Relaxed structures from a DFT study of SiMe3Cl adsorbed on bare InP(110)

They can include metastable forms and reference structures, such as a clean host or a free molecule. Learned potentials proposed many of the starting structures, and made any amorphous part.

A slab (C3ClH9In30P30Si), relaxed in r2SCAN+rVV10 with the first 24 atoms held:
74
Lattice="12.4857 0 0 0 11.7716 0 0 0 30" pbc="T T F"
P 2.082 1.655 5
P 6.243 1.657 5.001
P 10.404 1.655 5
P 2.081 7.543 5.002
P 6.243 7.545 5.001
P 10.405 7.543 5.002
In 0 0.414 5.651
In 4.163 0.413 5.651
In 8.323 0.413 5.651
In 0 6.3 5.651
In 4.162 6.301 5.651
In 8.323 6.301 5.651
In 2.083 2.927 7.23
In 6.243 2.928 7.231
In 10.403 2.927 7.23
In 2.08 8.813 7.234
In 6.243 8.815 7.232
In 10.406 8.813 7.234
P 0 4.403 7.308
P 4.162 4.407 7.311
P 8.323 4.407 7.311
P 0 10.293 7.313
P 4.161 10.292 7.313
P 8.325 10.292 7.313
In 0.002 0.006 9.394
In 4.16 0.006 9.397
In 8.319 0.007 9.393
P 2.08 1.505 9.388
P 6.24 1.505 9.385
P 10.404 1.5 9.387
In 0.003 5.896 9.386
In 4.158 5.904 9.384
In 8.328 5.904 9.383
P 2.079 7.402 9.396
P 6.243 7.398 9.393
P 10.409 7.399 9.394
P 8.329 4.393 11.441
In 6.234 2.934 11.532
In 10.412 2.923 11.538
P 0.005 4.398 11.457
P 4.152 4.405 11.451
P 0.002 10.295 11.482
P 4.163 10.311 11.48
P 8.318 10.29 11.478
In 2.084 2.911 11.553
In 2.09 8.823 11.556
In 6.228 8.818 11.552
In 10.405 8.819 11.552
In 0.017 0.422 13.141
In 8.329 0.43 13.118
In 4.142 6.286 13.117
In 8.333 6.273 13.1
In 12.479 6.29 13.113
In 4.186 0.36 13.243
P 2.093 1.665 13.786
P 6.258 1.696 13.756
P 10.413 1.661 13.778
P 2.069 7.529 13.782
P 6.246 7.494 13.761
P 10.397 7.528 13.777
H 7.406 9.922 15.039
Cl 4.174 10.32 15.407
H 7.565 11.57 15.742
C 7.384 10.514 15.958
H 8.194 10.156 16.601
Si 5.756 10.323 16.834
H 5.762 7.874 16.942
H 5.411 0.923 17.375
C 5.594 8.675 17.664
C 5.407 11.764 17.946
H 4.602 8.544 18.101
H 4.438 11.667 18.437
H 6.336 8.58 18.461
H 6.177 0.068 18.719

A slab (C3ClH9In30P30Si), relaxed in r2SCAN+rVV10 with the first 24 atoms held:
74
Lattice="12.4857 0 0 0 11.7716 0 0 0 30" pbc="T T F"
P 2.082 1.655 5
P 6.243 1.657 5.001
P 10.404 1.655 5
P 2.081 7.543 5.002
P 6.243 7.545 5.001
P 10.405 7.543 5.002
In 0 0.414 5.651
In 4.163 0.413 5.651
In 8.323 0.413 5.651
In 0 6.3 5.651
In 4.162 6.301 5.651
In 8.323 6.301 5.651
In 2.083 2.927 7.23
In 6.243 2.928 7.231
In 10.403 2.927 7.23
In 2.08 8.813 7.234
In 6.243 8.815 7.232
In 10.406 8.813 7.234
P 0 4.403 7.308
P 4.162 4.407 7.311
P 8.323 4.407 7.311
P 0 10.293 7.313
P 4.161 10.292 7.313
P 8.325 10.292 7.313
In 0.004 0.008 9.393
In 4.165 0.006 9.398
In 8.322 0.005 9.394
P 2.085 1.505 9.385
P 6.244 1.505 9.388
P 10.404 1.501 9.387
In 4.166 5.903 9.384
In 8.321 5.899 9.389
In 12.481 5.9 9.38
P 2.08 7.395 9.393
P 6.243 7.403 9.395
P 10.402 7.4 9.394
P 12.481 4.392 11.441
In 2.09 2.932 11.533
In 10.397 2.924 11.539
P 4.171 4.402 11.451
P 8.319 4.399 11.458
In 2.095 8.818 11.549
P 0.006 10.292 11.478
P 4.161 10.31 11.481
P 8.322 10.295 11.483
In 6.24 2.909 11.553
In 6.234 8.823 11.556
In 10.406 8.82 11.552
In 8.307 0.422 13.142
In 12.479 0.43 13.121
In 4.183 6.285 13.114
In 8.332 6.29 13.114
In 12.475 6.274 13.099
In 4.138 0.359 13.245
P 2.065 1.694 13.759
P 6.231 1.663 13.787
P 10.396 1.663 13.779
P 2.079 7.494 13.756
P 6.255 7.528 13.782
P 10.413 7.53 13.778
H 0.926 9.904 15.061
Cl 4.161 10.331 15.429
H 0.798 11.555 15.758
C 0.957 10.497 15.979
H 0.139 10.157 16.621
H 2.581 7.82 16.872
Si 2.579 10.272 16.856
H 2.912 0.85 17.496
C 2.744 8.594 17.624
C 2.922 11.668 18.026
H 3.732 8.449 18.062
H 1.997 8.468 18.413
H 3.893 11.555 18.51
H 2.154 11.705 18.803

A slab (C3ClH9In30P30Si), relaxed in r2SCAN+rVV10 with the first 24 atoms held:
74
Lattice="12.4857 0 0 0 11.7716 0 0 0 30" pbc="T T F"
P 2.082 1.655 5
P 6.243 1.657 5.001
P 10.404 1.655 5
P 2.081 7.543 5.002
P 6.243 7.545 5.001
P 10.405 7.543 5.002
In 0 0.414 5.651
In 4.163 0.413 5.651
In 8.323 0.413 5.651
In 0 6.3 5.651
In 4.162 6.301 5.651
In 8.323 6.301 5.651
In 2.083 2.927 7.23
In 6.243 2.928 7.231
In 10.403 2.927 7.23
In 2.08 8.813 7.234
In 6.243 8.815 7.232
In 10.406 8.813 7.234
P 0 4.403 7.308
P 4.162 4.407 7.311
P 8.323 4.407 7.311
P 0 10.293 7.313
P 4.161 10.292 7.313
P 8.325 10.292 7.313
In 0.002 0.008 9.393
In 4.16 0.008 9.395
In 8.319 0.008 9.393
P 2.08 1.507 9.389
P 6.24 1.507 9.387
P 10.403 1.501 9.387
In 0.001 5.897 9.385
In 4.159 5.905 9.384
In 8.325 5.904 9.384
P 2.078 7.4 9.395
P 6.242 7.401 9.396
P 10.407 7.399 9.393
P 8.325 4.397 11.446
In 6.232 2.935 11.534
In 10.408 2.925 11.538
P 0.001 4.4 11.456
P 4.153 4.41 11.456
P 0.002 10.298 11.481
P 4.161 10.312 11.476
P 8.318 10.291 11.478
In 2.083 2.917 11.55
In 2.089 8.824 11.553
In 6.228 8.822 11.558
In 10.405 8.82 11.551
In 0.012 0.427 13.137
In 8.324 0.427 13.12
In 4.149 6.294 13.122
In 8.329 6.282 13.103
In 12.479 6.294 13.11
In 4.176 0.361 13.238
P 2.087 1.672 13.783
P 6.253 1.692 13.758
P 10.407 1.662 13.778
P 2.069 7.532 13.78
P 6.247 7.509 13.774
P 10.398 7.53 13.778
H 7.34 9.822 15.366
Cl 4.127 10.326 15.378
H 7.506 11.564 15.751
C 7.27 10.576 16.154
H 8.018 10.338 16.915
Si 5.577 10.593 16.916
H 5.257 1.257 16.981
H 5.494 8.203 17.476
C 5.17 0.447 17.708
C 5.29 9.129 18.017
H 4.155 0.453 18.109
H 4.261 9.097 18.377
H 5.863 0.655 18.527
H 5.955 9.171 18.883

A slab (C3ClH9In30P30Si), relaxed in r2SCAN+rVV10 with the first 24 atoms held:
74
Lattice="12.4857 0 0 0 11.7716 0 0 0 30" pbc="T T F"
P 2.082 1.655 5
P 6.243 1.657 5.001
P 10.404 1.655 5
P 2.081 7.543 5.002
P 6.243 7.545 5.001
P 10.405 7.543 5.002
In 0 0.414 5.651
In 4.163 0.413 5.651
In 8.323 0.413 5.651
In 0 6.3 5.651
In 4.162 6.301 5.651
In 8.323 6.301 5.651
In 2.083 2.927 7.23
In 6.243 2.928 7.231
In 10.403 2.927 7.23
In 2.08 8.813 7.234
In 6.243 8.815 7.232
In 10.406 8.813 7.234
P 0 4.403 7.308
P 4.162 4.407 7.311
P 8.323 4.407 7.311
P 0 10.293 7.313
P 4.161 10.292 7.313
P 8.325 10.292 7.313
In 4.163 0.009 9.395
In 8.323 0.007 9.394
In 12.484 0.01 9.395
P 2.081 1.505 9.383
P 6.244 1.506 9.39
P 10.402 1.507 9.39
In 4.168 5.901 9.385
In 8.323 5.896 9.392
In 12.479 5.897 9.382
P 2.08 7.39 9.385
P 6.245 7.4 9.393
P 10.402 7.398 9.393
In 2.081 2.932 11.53
P 4.168 4.4 11.452
P 8.323 4.406 11.472
P 12.478 4.399 11.451
In 2.08 8.816 11.532
P 0.001 10.296 11.478
P 4.159 10.296 11.479
P 8.323 10.294 11.478
In 6.246 2.919 11.552
In 10.4 2.92 11.551
In 6.24 8.818 11.553
In 10.406 8.818 11.553
In 8.323 0.416 13.143
In 4.176 6.284 13.113
In 8.323 6.3 13.132
In 12.47 6.284 13.112
In 0.003 0.405 13.162
In 4.157 0.405 13.163
P 2.08 7.51 13.743
P 2.08 1.687 13.752
P 6.242 1.659 13.787
P 10.403 1.66 13.786
P 6.239 7.541 13.785
P 10.407 7.541 13.785
H 0.588 10.005 14.968
H 3.562 9.993 14.99
H 0.483 11.605 15.8
H 3.66 11.595 15.816
C 0.533 10.52 15.935
C 3.604 10.511 15.956
H 12.103 10.199 16.435
H 4.511 10.19 16.471
H 2.051 7.667 16.736
Si 2.061 10.114 16.934
C 2.05 8.373 17.569
H 1.162 8.19 18.177
H 2.929 8.181 18.187
Cl 2.052 11.382 18.577
